Relaxed point defects in SrZnO2 (Pnma)

Each is one defect in a periodic cell, named by the atoms that it adds and removes. Nearby atoms may have rearranged, and its site needn't be the most stable one. Unless it was free, the lattice is the bulk crystal's, which may come from another functional.

One interstitial H atom (HO48Sr24Zn24, charge -1), loosely relaxed in r2SCAN:
97
Lattice="-5.8171 -10.0104 0 5.8171 -10.0104 0 -5.8171 0 11.333" pbc="T T T"
O -1.434 -17.483 0.477
O -1.38 -14.135 0.468
O 4.316 -10.841 0.501
O -1.382 -7.537 0.466
O -1.51 -4.216 0.483
O -0.906 -10.789 0.562
Zn -1.676 -12.394 1.447
Sr -4.75 -10.862 1.446
Zn -1.727 -15.802 1.477
Sr 1.12 -14.169 1.486
Sr 1.282 -10.841 1.507
Zn -1.632 -9.231 1.5
Zn 4.103 -9.143 1.491
Sr -4.711 -7.515 1.481
Sr 1.122 -7.52 1.49
Zn -1.742 -5.886 1.485
Sr 1.086 -4.182 1.486
Zn -1.719 -2.535 1.487
O -3.205 -15.849 2.745
O -3.177 -12.498 2.707
O -3.169 -9.196 2.71
O 2.642 -12.541 2.79
O 2.647 -9.147 2.79
O -3.211 -5.856 2.756
O -0.295 -15.839 2.92
O -6.096 -9.17 2.919
O -0.301 -5.853 2.928
O -0.289 -2.517 2.921
O -0.275 -12.523 2.951
O -0.263 -9.141 2.986
Sr -1.796 -14.17 4.15
Sr -1.779 -17.506 4.182
Zn -4.598 -12.508 4.152
Zn 1.196 -12.518 4.209
Sr -1.761 -10.844 4.182
Zn -4.595 -9.186 4.156
Zn 1.212 -9.168 4.226
Sr -1.795 -7.513 4.179
Zn -4.63 -5.84 4.184
Zn 1.191 -5.841 4.183
Sr -1.788 -4.182 4.184
Sr -1.771 -0.837 4.183
O -4.292 -14.174 5.189
O -4.29 -10.848 5.189
O 1.533 -10.847 5.226
O -4.294 -7.519 5.191
O 1.536 -7.492 5.225
O -4.289 -4.183 5.216
O -1.532 -15.861 6.115
O -7.313 -12.524 6.116
O -1.521 -12.507 6.126
O -7.31 -9.168 6.11
O -1.515 -9.184 6.134
O -1.531 -5.833 6.135
Zn -1.205 -14.189 7.122
Sr -4.038 -12.514 7.144
Zn -7.016 -10.844 7.137
Sr -4.03 -9.179 7.147
Zn -1.199 -7.509 7.14
Sr -4.035 -19.198 7.194
Sr -4.035 -15.85 7.152
Zn -7.031 -14.176 7.163
Zn -1.172 -10.849 7.169
Zn -7.018 -7.512 7.151
Sr -4.035 -5.848 7.153
Sr -4.044 -2.502 7.18
O -5.541 -17.491 8.389
O -5.545 -14.169 8.416
O -5.526 -10.843 8.407
O -5.538 -7.531 8.414
O -5.549 -4.223 8.365
O 0.299 -10.856 8.455
O -8.458 -10.837 8.494
O -2.638 -14.207 8.558
O -2.635 -10.838 8.555
O -8.443 -7.514 8.606
O -2.623 -7.494 8.573
O -2.644 -4.156 8.618
Zn -4.139 -17.518 9.849
Zn -4.101 -14.192 9.847
Sr -1.206 -12.526 9.849
Zn -4.093 -7.506 9.847
Sr -6.941 -5.849 9.85
Sr -6.948 -15.836 9.851
Sr -6.931 -12.467 9.861
Zn -4.1 -10.841 9.85
Sr -6.933 -9.214 9.865
Sr -1.136 -9.181 9.855
Zn -4.169 -4.172 9.851
Zn -9.861 -10.906 9.956
O -4.454 -15.84 10.869
O -4.343 -12.523 10.855
O -4.338 -9.165 10.862
O -10.445 -9.097 10.863
O -4.448 -5.867 10.871
O -4.841 -2.68 10.878
H -8.784 -11.198 11.129

One interstitial H atom (HO96Sr48Zn48, charge +1), relaxed in r2SCAN:
193
Lattice="0 10.0104 -11.333 0 10.0104 11.333 11.6342 10.0104 0" pbc="T T T"
O 10.255 19.184 -10.869
Zn 9.926 17.517 -9.851
Zn 4.105 14.185 -9.843
Sr 6.94 15.851 -9.845
O 8.44 17.517 -8.591
O 2.629 10.867 -8.542
O 2.629 14.159 -8.543
O 5.536 14.181 -8.405
O 11.351 17.532 -8.4
O 11.335 20.858 -8.405
Zn 1.183 10.664 -7.209
Sr 4.11 12.513 -7.171
Zn 1.184 14.362 -7.21
Sr 9.847 15.85 -7.152
Sr 9.82 19.18 -7.157
Zn 1.201 7.489 -7.143
Zn 7.03 14.186 -7.147
Sr 4.055 15.865 -7.144
Zn 7.019 17.52 -7.144
O 1.544 9.15 -6.086
O 1.331 12.513 -6.129
O 7.315 12.513 -6.129
O 1.544 15.876 -6.086
O 7.334 15.852 -6.126
O 7.35 19.19 -6.125
H 0.439 12.516 -5.732
O 4.252 10.853 -5.2
O 4.252 14.173 -5.2
O 10.113 14.182 -5.201
O 4.302 17.518 -5.196
O 10.122 17.524 -5.201
O 10.19 20.876 -5.224
O 10.192 24.17 -5.225
Sr 1.799 7.484 -4.164
Zn 4.625 9.175 -4.182
Sr 7.621 10.845 -4.173
Zn 4.621 12.513 -4.176
Sr 7.621 14.181 -4.173
Zn 4.625 15.851 -4.182
Zn 10.438 15.85 -4.185
Sr 1.799 17.542 -4.164
Sr 7.616 17.518 -4.173
Zn 4.623 19.188 -4.181
Zn 10.457 19.192 -4.189
Sr 7.597 20.852 -4.169
Sr 1.833 10.789 -4.096
Sr 1.833 14.237 -4.095
Zn 10.397 22.523 -4.145
O 0.313 12.513 -2.955
O 0.29 5.834 -2.922
O 0.3 9.168 -2.914
O 6.109 9.181 -2.927
O 6.108 12.513 -2.927
O 6.109 15.845 -2.927
O 0.3 15.858 -2.914
O 6.111 19.188 -2.922
O 6.109 22.523 -2.923
O 3.203 5.836 -2.732
O 3.208 9.171 -2.725
O 3.202 12.513 -2.728
O 9.017 12.513 -2.737
O 3.208 15.855 -2.725
O 9.017 15.854 -2.738
O 3.203 19.19 -2.732
O 9.024 19.203 -2.75
O 9.014 22.523 -2.732
Zn 1.712 5.833 -1.482
Sr 4.712 7.502 -1.482
Zn 1.724 9.162 -1.458
Zn 7.532 9.176 -1.479
Sr 4.718 10.844 -1.475
Sr 10.52 10.846 -1.492
Zn 1.717 12.513 -1.467
Zn 7.533 12.513 -1.478
Sr 4.718 14.182 -1.475
Sr 10.52 14.18 -1.492
Zn 7.532 15.85 -1.478
Zn 1.724 15.864 -1.458
Sr 4.712 17.524 -1.482
Sr 10.517 17.517 -1.49
Zn 1.712 19.193 -1.482
Zn 7.537 19.189 -1.481
Sr 4.702 20.856 -1.48
Sr 10.527 20.85 -1.474
Zn 7.524 22.523 -1.475
Sr 10.527 24.196 -1.474
Sr 10.517 27.529 -1.49
O 1.393 4.169 -0.452
O 1.39 7.501 -0.456
O 7.211 7.505 -0.464
O 1.389 10.843 -0.464
O 7.208 10.844 -0.461
O 1.389 14.183 -0.464
O 7.208 14.182 -0.461
O 1.39 17.525 -0.456
O 7.211 17.521 -0.464
O 7.208 20.855 -0.46
O 7.208 24.192 -0.46
O 4.419 5.836 0.477
O 4.429 9.175 0.468
O 4.429 12.513 0.468
O 10.247 12.513 0.474
O 4.429 15.852 0.468
O 10.255 15.852 0.464
O 4.418 19.19 0.477
O 10.254 19.186 0.467
O 4.416 22.523 0.485
O 10.254 22.523 0.466
O 10.253 25.86 0.467
Sr 1.11 2.503 1.499
Sr 1.117 5.856 1.452
Zn 4.107 7.511 1.488
Sr 1.117 9.18 1.5
Sr 6.928 9.174 1.489
Zn 4.105 10.844 1.484
Zn 9.909 10.837 1.468
Sr 1.12 12.513 1.497
Sr 6.919 12.513 1.486
Zn 4.105 14.182 1.484
Zn 9.909 14.189 1.468
Sr 1.117 15.846 1.5
Sr 6.928 15.852 1.489
Zn 4.107 17.515 1.488
Zn 9.926 17.52 1.482
Sr 1.117 19.171 1.453
Sr 6.94 19.185 1.488
Zn 4.105 20.851 1.491
Zn 9.929 20.855 1.484
Sr 6.947 22.523 1.487
Zn 9.929 24.191 1.484
O 2.621 7.493 2.75
O 2.62 10.842 2.743
O 8.427 10.842 2.736
O 2.619 14.184 2.743
O 8.428 14.184 2.736
O 2.621 17.533 2.75
O 8.44 17.519 2.742
O 8.443 20.855 2.743
O 8.442 24.192 2.743
O 5.533 7.512 2.93
O 5.525 10.845 2.931
O 5.525 14.181 2.931
O 11.335 14.178 2.928
O 5.533 17.514 2.93
O 11.351 17.504 2.933
O 5.536 20.855 2.929
O 11.349 20.852 2.931
O 11.349 24.194 2.931
Sr 9.767 12.513 4.136
Zn 1.201 7.526 4.19
Sr 4.024 9.181 4.183
Zn 1.2 10.847 4.191
Zn 7.001 10.841 4.191
Sr 4.02 12.513 4.182
Zn 1.199 14.179 4.191
Zn 7.001 14.185 4.191
Sr 4.024 15.845 4.183
Sr 9.82 15.857 4.176
Zn 7.019 17.516 4.189
Sr 4.054 19.172 4.189
Sr 9.847 19.187 4.181
Zn 7.03 20.85 4.186
Sr 9.849 22.523 4.181
O 1.527 9.182 5.211
O 1.524 12.513 5.208
O 7.348 12.513 5.204
O 1.527 15.844 5.211
O 7.351 15.846 5.208
O 7.334 19.185 5.207
O 4.305 10.845 6.134
O 4.305 14.181 6.134
O 4.302 17.518 6.137
O 10.122 17.512 6.132
O 10.113 20.855 6.132
Zn 10.458 15.844 7.144
Zn 10.438 19.186 7.148
Zn 10.44 22.523 7.149
Sr 1.796 10.852 7.159
Zn 4.619 12.513 7.153
Sr 1.796 14.174 7.159
Sr 7.597 14.184 7.164
Zn 4.623 15.848 7.153
Sr 7.616 17.518 7.16
O 0.29 9.182 8.411
O 0.29 12.513 8.412
O 6.111 15.849 8.411
O 3.201 12.513 8.602
O 9.024 15.833 8.583
O 9.017 19.182 8.595
Zn 1.712 12.513 9.858
Sr 4.702 14.181 9.852
Zn 7.537 15.847 9.852
O 1.393 10.846 10.881

One interstitial H atom (HO96Sr48Zn48, atomic moments summing to 0.5 μB), relaxed in r2SCAN:
193
Lattice="0 10.0104 -11.333 0 10.0104 11.333 11.6342 10.0104 0" pbc="T T T"
O 10.253 19.183 -10.875
Zn 4.098 14.185 -9.852
Zn 9.919 17.516 -9.855
Sr 6.933 15.85 -9.845
O 2.621 14.162 -8.55
O 8.433 17.516 -8.593
O 2.621 10.864 -8.55
O 5.53 14.181 -8.408
O 11.344 17.528 -8.403
O 11.325 20.856 -8.408
Zn 1.175 10.668 -7.205
Sr 4.096 12.513 -7.178
Zn 1.175 14.358 -7.205
Sr 9.839 15.849 -7.156
Sr 4.045 15.864 -7.15
Sr 9.811 19.18 -7.161
Zn 1.194 7.489 -7.141
Zn 7.023 14.186 -7.146
Zn 7.011 17.519 -7.143
O 1.546 9.147 -6.086
O 1.342 12.513 -6.122
O 7.319 12.513 -6.127
O 1.546 15.879 -6.086
O 7.334 15.851 -6.124
O 7.343 19.189 -6.123
H 0.442 12.514 -5.736
O 4.254 10.853 -5.207
O 4.254 14.173 -5.207
O 10.11 14.181 -5.206
O 4.302 17.519 -5.203
O 10.117 17.522 -5.206
O 10.168 20.872 -5.227
Sr 1.804 7.484 -4.163
Zn 4.633 9.174 -4.19
Sr 7.625 10.845 -4.172
Zn 4.629 12.513 -4.185
Sr 7.625 14.181 -4.172
Zn 4.633 15.852 -4.19
Zn 10.442 15.85 -4.19
Sr 1.804 17.542 -4.163
Sr 7.62 17.518 -4.172
Zn 4.628 19.189 -4.188
Zn 10.461 19.191 -4.194
Sr 7.605 20.852 -4.171
Zn 10.405 22.523 -4.154
Sr 1.837 10.79 -4.097
Sr 1.838 14.236 -4.097
O 0.316 12.513 -2.953
O 0.293 5.833 -2.924
O 0.303 9.167 -2.914
O 6.113 9.18 -2.929
O 6.113 12.513 -2.929
O 6.113 15.846 -2.929
O 0.303 15.859 -2.914
O 6.114 19.189 -2.925
O 6.112 22.523 -2.926
O 3.205 5.835 -2.736
O 3.212 9.169 -2.728
O 3.206 12.513 -2.731
O 9.021 12.513 -2.739
O 3.213 15.857 -2.728
O 9.021 15.852 -2.739
O 3.205 19.191 -2.736
O 9.027 19.199 -2.749
O 9.018 22.523 -2.732
Zn 1.716 5.833 -1.48
Sr 4.716 7.502 -1.489
Zn 1.729 9.163 -1.456
Zn 7.536 9.176 -1.477
Sr 4.721 10.844 -1.482
Sr 10.525 10.846 -1.496
Zn 1.722 12.513 -1.465
Zn 7.537 12.513 -1.476
Sr 4.722 14.182 -1.482
Sr 10.525 14.18 -1.496
Zn 1.73 15.863 -1.456
Zn 7.536 15.85 -1.477
Sr 4.716 17.524 -1.489
Sr 10.521 17.517 -1.495
Zn 1.716 19.193 -1.48
Zn 7.541 19.189 -1.479
Sr 4.707 20.856 -1.488
Sr 10.53 20.85 -1.48
Zn 7.528 22.523 -1.475
Sr 10.53 24.196 -1.48
Sr 10.521 27.53 -1.495
O 1.387 4.169 -0.451
O 1.387 7.501 -0.455
O 7.207 7.506 -0.463
O 1.387 10.842 -0.461
O 7.203 10.844 -0.46
O 1.387 14.183 -0.461
O 7.203 14.182 -0.46
O 1.387 17.525 -0.455
O 7.207 17.52 -0.463
O 7.204 20.855 -0.459
O 7.204 24.191 -0.459
O 4.422 5.837 0.468
O 4.429 9.175 0.461
O 4.429 12.513 0.462
O 10.242 12.513 0.467
O 4.429 15.851 0.461
O 10.253 15.853 0.458
O 4.422 19.189 0.468
O 10.254 19.187 0.462
O 4.421 22.523 0.475
O 10.255 22.523 0.461
O 10.254 25.86 0.462
Sr 1.098 2.503 1.501
Sr 1.108 5.855 1.454
Zn 4.101 7.51 1.48
Sr 1.109 9.18 1.5
Sr 6.919 9.173 1.489
Zn 4.094 10.843 1.476
Zn 9.897 10.836 1.463
Sr 1.11 12.513 1.498
Sr 6.909 12.513 1.487
Zn 4.094 14.182 1.476
Zn 9.897 14.189 1.463
Sr 1.109 15.846 1.5
Sr 6.919 15.852 1.489
Zn 4.101 17.516 1.48
Zn 9.919 17.52 1.478
Sr 1.108 19.171 1.455
Sr 6.933 19.186 1.488
Zn 4.098 20.852 1.482
Zn 9.923 20.855 1.479
Sr 6.94 22.523 1.487
Zn 9.923 24.191 1.479
O 2.614 7.497 2.745
O 2.611 10.843 2.741
O 8.415 10.84 2.734
O 2.611 14.183 2.74
O 8.415 14.186 2.734
O 2.614 17.529 2.745
O 8.433 17.52 2.74
O 8.437 20.855 2.741
O 8.437 24.191 2.741
O 5.526 7.511 2.927
O 5.514 10.844 2.927
O 5.514 14.182 2.927
O 11.325 14.18 2.925
O 5.526 17.515 2.927
O 11.344 17.508 2.93
O 5.53 20.855 2.925
O 11.343 20.854 2.93
O 11.343 24.193 2.93
Sr 9.755 12.513 4.135
Zn 1.194 7.527 4.192
Sr 4.016 9.179 4.177
Zn 1.193 10.848 4.193
Zn 6.985 10.839 4.194
Sr 4.012 12.513 4.177
Zn 1.193 14.178 4.193
Zn 6.985 14.187 4.194
Sr 4.016 15.846 4.177
Sr 9.811 15.856 4.172
Zn 7.011 17.517 4.19
Sr 4.045 19.173 4.183
Sr 9.839 19.187 4.177
Zn 7.023 20.851 4.187
Sr 9.841 22.523 4.178
O 1.526 9.183 5.213
O 1.522 12.513 5.21
O 7.334 12.513 5.204
O 1.526 15.843 5.213
O 7.343 15.847 5.21
O 7.334 19.185 5.209
O 4.3 10.845 6.127
O 4.3 14.181 6.127
O 10.168 14.164 6.106
O 4.302 17.517 6.13
O 10.117 17.514 6.127
O 10.11 20.855 6.127
Zn 4.623 12.513 7.145
Zn 4.628 15.847 7.145
Zn 10.462 15.845 7.139
Zn 10.442 19.186 7.143
Zn 10.443 22.523 7.144
Sr 1.8 10.853 7.159
Sr 1.8 14.173 7.159
Sr 7.605 14.184 7.162
Sr 7.62 17.518 7.161
O 0.293 9.183 8.409
O 0.294 12.513 8.41
O 6.114 15.847 8.408
O 3.203 12.513 8.598
O 9.027 15.837 8.584
O 9.021 19.185 8.594
Sr 4.707 14.18 9.845
Zn 1.717 12.513 9.86
Zn 7.541 15.847 9.854
O 1.387 10.846 10.882

One interstitial H atom (HO48Sr24Zn24, charge +1), loosely relaxed in HSE06:
97
Lattice="-5.8171 -10.0104 0 5.8171 -10.0104 0 -5.8171 0 11.333" pbc="T T T"
O -1.388 -17.518 0.462
O -1.384 -14.176 0.454
O -1.398 -10.84 0.465
O 4.433 -10.849 0.454
O -1.404 -7.508 0.47
O -1.398 -4.175 0.464
Zn -1.736 -15.841 1.463
Sr 1.092 -14.164 1.452
Zn -1.732 -12.513 1.478
Sr -4.725 -10.861 1.453
Sr 1.086 -10.843 1.496
Zn -1.74 -9.179 1.481
Zn 4.081 -9.184 1.463
Sr -4.737 -7.508 1.512
Sr 1.085 -7.508 1.485
Zn -1.739 -5.836 1.481
Sr 1.086 -4.172 1.496
Zn -1.732 -2.502 1.477
O -3.224 -15.846 2.727
O -3.219 -12.503 2.74
O 2.598 -12.522 2.74
O 2.593 -9.179 2.727
O -3.21 -9.153 2.784
O -3.209 -5.861 2.783
O -0.32 -15.846 2.929
O -0.305 -12.524 2.932
O -6.138 -9.18 2.929
O -0.309 -9.178 2.929
O -0.309 -5.836 2.929
O -0.305 -2.491 2.932
Sr -1.874 -17.518 4.128
Zn -4.651 -9.351 4.125
Sr -1.73 -7.507 4.146
Zn -4.65 -5.663 4.123
Sr -1.832 -14.176 4.172
Zn -4.636 -12.529 4.19
Zn 1.182 -12.496 4.19
Sr -1.793 -10.86 4.181
Zn 1.18 -9.182 4.185
Zn 1.181 -5.832 4.185
Sr -1.793 -4.154 4.181
Sr -1.833 -0.84 4.172
O -4.293 -14.191 5.215
O -4.275 -10.869 5.246
O 1.524 -10.835 5.215
O -4.487 -7.507 5.209
O 1.509 -7.507 5.202
O -4.275 -4.146 5.246
H -5.369 -7.503 5.607
O -1.446 -15.876 6.1
O -7.321 -12.507 6.127
O -1.504 -12.519 6.127
O -7.266 -9.151 6.101
O -1.557 -9.167 6.121
O -1.557 -5.848 6.122
Zn -6.985 -14.178 7.143
Zn -1.153 -14.192 7.14
Zn -6.971 -10.834 7.14
Zn -1.168 -10.847 7.143
Zn -1.174 -7.508 7.149
Sr -4.001 -19.185 7.166
Sr -4.001 -15.851 7.166
Sr -3.987 -12.537 7.168
Sr -3.959 -9.236 7.245
Zn -7.042 -7.508 7.191
Sr -3.958 -5.778 7.246
Sr -3.987 -2.478 7.168
O -5.5 -17.518 8.401
O -5.499 -14.194 8.401
O -5.492 -10.852 8.413
O 0.318 -10.831 8.401
O -5.481 -7.508 8.365
O -5.492 -4.162 8.413
O -2.586 -14.199 8.588
O -2.586 -10.85 8.607
O -8.403 -10.827 8.588
O -8.42 -7.508 8.613
O -2.593 -7.508 8.604
O -2.586 -4.165 8.608
Sr -6.89 -15.849 9.845
Zn -4.074 -14.19 9.85
Sr -6.899 -12.508 9.837
Sr -1.082 -12.516 9.836
Zn -9.891 -10.835 9.85
Sr -6.9 -9.181 9.849
Sr -1.073 -9.177 9.845
Sr -6.9 -5.835 9.849
Zn -4.09 -17.518 9.873
Zn -4.076 -10.858 9.874
Zn -4.084 -7.507 9.862
Zn -4.076 -4.157 9.874
O -4.419 -15.849 10.888
O -4.421 -12.522 10.877
O -10.236 -9.176 10.888
O -4.43 -9.177 10.873
O -4.43 -5.838 10.873
O -4.421 -2.493 10.878

One interstitial H atom (HO48Sr24Zn24, atomic moments summing to 0.6 μB), relaxed in HSE06:
97
Lattice="-5.8171 -10.0104 0 5.8171 -10.0104 0 -5.8171 0 11.333" pbc="T T T"
O 4.382 -10.869 0.408
O -1.397 -4.175 0.447
O -1.401 -17.518 0.463
O -1.383 -14.185 0.459
O -1.401 -10.846 0.458
O -1.41 -7.514 0.468
Sr -4.76 -10.878 1.442
Zn 4.022 -9.205 1.43
Zn -1.748 -15.849 1.477
Sr 1.074 -14.169 1.468
Zn -1.754 -12.519 1.473
Sr 1.053 -10.845 1.49
Zn -1.781 -9.186 1.482
Sr -4.756 -7.527 1.545
Sr 1.061 -7.51 1.494
Zn -1.758 -5.834 1.471
Sr 1.063 -4.189 1.495
Zn -1.762 -2.509 1.465
O -3.235 -15.86 2.733
O -3.247 -12.539 2.717
O 2.57 -12.505 2.73
O 2.552 -9.179 2.724
O -3.236 -5.81 2.735
O -6.19 -9.283 2.838
O -3.265 -9.207 2.767
O -0.335 -12.518 2.933
O -0.347 -9.179 2.929
O -0.325 -5.841 2.929
O -0.337 -2.522 2.929
O -0.322 -15.851 2.959
Zn -4.763 -9.468 4.141
Sr -1.846 -17.549 4.157
Sr -1.853 -14.19 4.18
Zn -4.659 -12.588 4.182
Zn 1.144 -12.469 4.196
Sr -1.839 -10.859 4.18
Zn 1.14 -9.168 4.194
Sr -1.808 -7.5 4.169
Zn 1.16 -5.858 4.198
Zn -4.644 -5.627 4.174
Sr -1.817 -4.164 4.193
Sr -1.889 -0.848 4.168
O -4.29 -14.221 5.221
O -4.231 -10.984 5.235
O 1.495 -10.818 5.22
H -4.769 -7.764 5.155
O 1.5 -7.514 5.215
O -4.268 -4.063 5.257
O -4.046 -7.112 5.371
O -1.514 -15.854 6.118
O -7.33 -12.498 6.13
O -1.495 -12.52 6.13
O -7.426 -9.177 6.137
O -1.524 -9.166 6.13
O -1.452 -5.809 6.142
Zn -1.152 -14.191 7.14
Zn -6.981 -10.825 7.138
Zn -1.158 -10.844 7.133
Zn -6.99 -7.514 7.14
Zn -1.163 -7.489 7.142
Sr -3.996 -19.17 7.165
Sr -3.995 -15.853 7.164
Zn -6.961 -14.154 7.151
Sr -3.976 -12.528 7.171
Sr -3.95 -9.185 7.191
Sr -3.984 -2.462 7.168
Sr -3.944 -5.744 7.312
O -5.494 -17.514 8.417
O -5.485 -14.175 8.42
O -5.488 -10.83 8.399
O 0.319 -10.829 8.407
O -5.486 -7.506 8.394
O -5.498 -4.137 8.431
O -2.58 -14.192 8.601
O -8.397 -10.832 8.613
O -2.589 -10.837 8.591
O -8.402 -7.501 8.615
O -2.577 -7.495 8.62
O -2.564 -4.128 8.641
Sr -6.882 -12.497 9.844
Sr -1.091 -12.51 9.831
Sr -6.9 -9.17 9.843
Sr -1.069 -9.169 9.834
Sr -6.899 -5.837 9.844
Zn -4.071 -17.515 9.882
Sr -6.877 -15.843 9.857
Zn -4.064 -14.187 9.865
Zn -9.889 -10.832 9.856
Zn -4.067 -10.844 9.867
Zn -4.074 -7.514 9.873
Zn -4.068 -4.137 9.892
O -4.426 -15.847 10.897
O -4.425 -12.512 10.877
O -10.248 -9.176 10.891
O -4.431 -9.177 10.885
O -4.43 -5.832 10.87
O -4.437 -2.486 10.887

One interstitial H atom (HO48Sr24Zn24, charge -1), relaxed in HSE06:
97
Lattice="-5.8171 -10.0104 0 5.8171 -10.0104 0 -5.8171 0 11.333" pbc="T T T"
O -1.429 -17.485 0.465
O -1.376 -14.139 0.461
O 4.323 -10.839 0.489
O -1.383 -7.531 0.458
O -1.513 -4.217 0.471
O -0.935 -10.786 0.555
Zn -1.684 -12.405 1.449
Sr -4.754 -10.865 1.442
Zn -1.731 -15.808 1.472
Sr 1.105 -14.171 1.49
Sr 1.259 -10.84 1.509
Zn -1.645 -9.219 1.501
Zn 4.095 -9.144 1.48
Sr -4.731 -7.516 1.482
Sr 1.105 -7.517 1.493
Zn -1.749 -5.88 1.482
Sr 1.066 -4.18 1.486
Zn -1.725 -2.533 1.477
O -3.216 -15.847 2.736
O -3.191 -12.501 2.708
O -3.185 -9.194 2.709
O 2.631 -12.54 2.784
O 2.635 -9.144 2.783
O -3.223 -5.858 2.751
O -0.307 -15.839 2.927
O -6.107 -9.171 2.919
O -0.312 -5.85 2.934
O -0.3 -2.516 2.924
O -0.291 -12.528 2.963
O -0.282 -9.133 2.996
Sr -1.816 -14.171 4.147
Sr -1.799 -17.508 4.177
Zn -4.61 -12.507 4.162
Zn 1.19 -12.52 4.212
Sr -1.783 -10.843 4.18
Zn -4.608 -9.187 4.163
Zn 1.205 -9.165 4.228
Sr -1.816 -7.511 4.176
Zn -4.638 -5.842 4.19
Zn 1.187 -5.841 4.186
Sr -1.808 -4.179 4.18
Sr -1.788 -0.836 4.175
O -4.291 -14.175 5.196
O -4.29 -10.847 5.201
O 1.534 -10.846 5.228
O -4.294 -7.519 5.201
O 1.536 -7.49 5.233
O -4.289 -4.185 5.225
O -1.533 -15.864 6.108
O -7.313 -12.522 6.107
O -1.522 -12.511 6.119
O -7.309 -9.168 6.099
O -1.515 -9.181 6.126
O -1.531 -5.831 6.126
Zn -1.201 -14.193 7.119
Sr -4.019 -12.515 7.149
Zn -7.002 -10.842 7.129
Zn -7.013 -7.514 7.148
Zn -1.19 -7.506 7.137
Sr -4.012 -19.198 7.195
Sr -4.016 -15.852 7.153
Zn -7.025 -14.174 7.156
Zn -1.167 -10.849 7.16
Sr -4.01 -9.177 7.152
Sr -4.015 -5.844 7.156
Sr -4.022 -2.5 7.181
O -5.524 -17.49 8.383
O -5.535 -14.171 8.41
O 0.312 -10.856 8.44
O -5.513 -10.842 8.406
O -5.526 -7.527 8.409
O -5.534 -4.227 8.352
O -8.441 -10.831 8.494
O -2.631 -14.212 8.564
O -2.624 -10.836 8.559
O -8.431 -7.514 8.614
O -2.611 -7.49 8.578
O -2.632 -4.155 8.624
Sr -6.929 -15.838 9.847
Sr -1.187 -12.528 9.843
Sr -1.112 -9.18 9.85
Sr -6.923 -5.846 9.845
Zn -4.13 -17.517 9.856
Zn -4.097 -14.194 9.854
Sr -6.918 -12.471 9.86
Zn -4.09 -10.839 9.86
Sr -6.912 -9.205 9.861
Zn -4.084 -7.505 9.853
Zn -4.166 -4.177 9.852
Zn -9.857 -10.907 9.951
O -4.459 -15.842 10.878
O -4.348 -12.525 10.862
O -4.339 -9.161 10.871
O -10.436 -9.1 10.869
O -4.452 -5.867 10.88
O -4.833 -2.683 10.883
H -8.765 -11.226 11.181
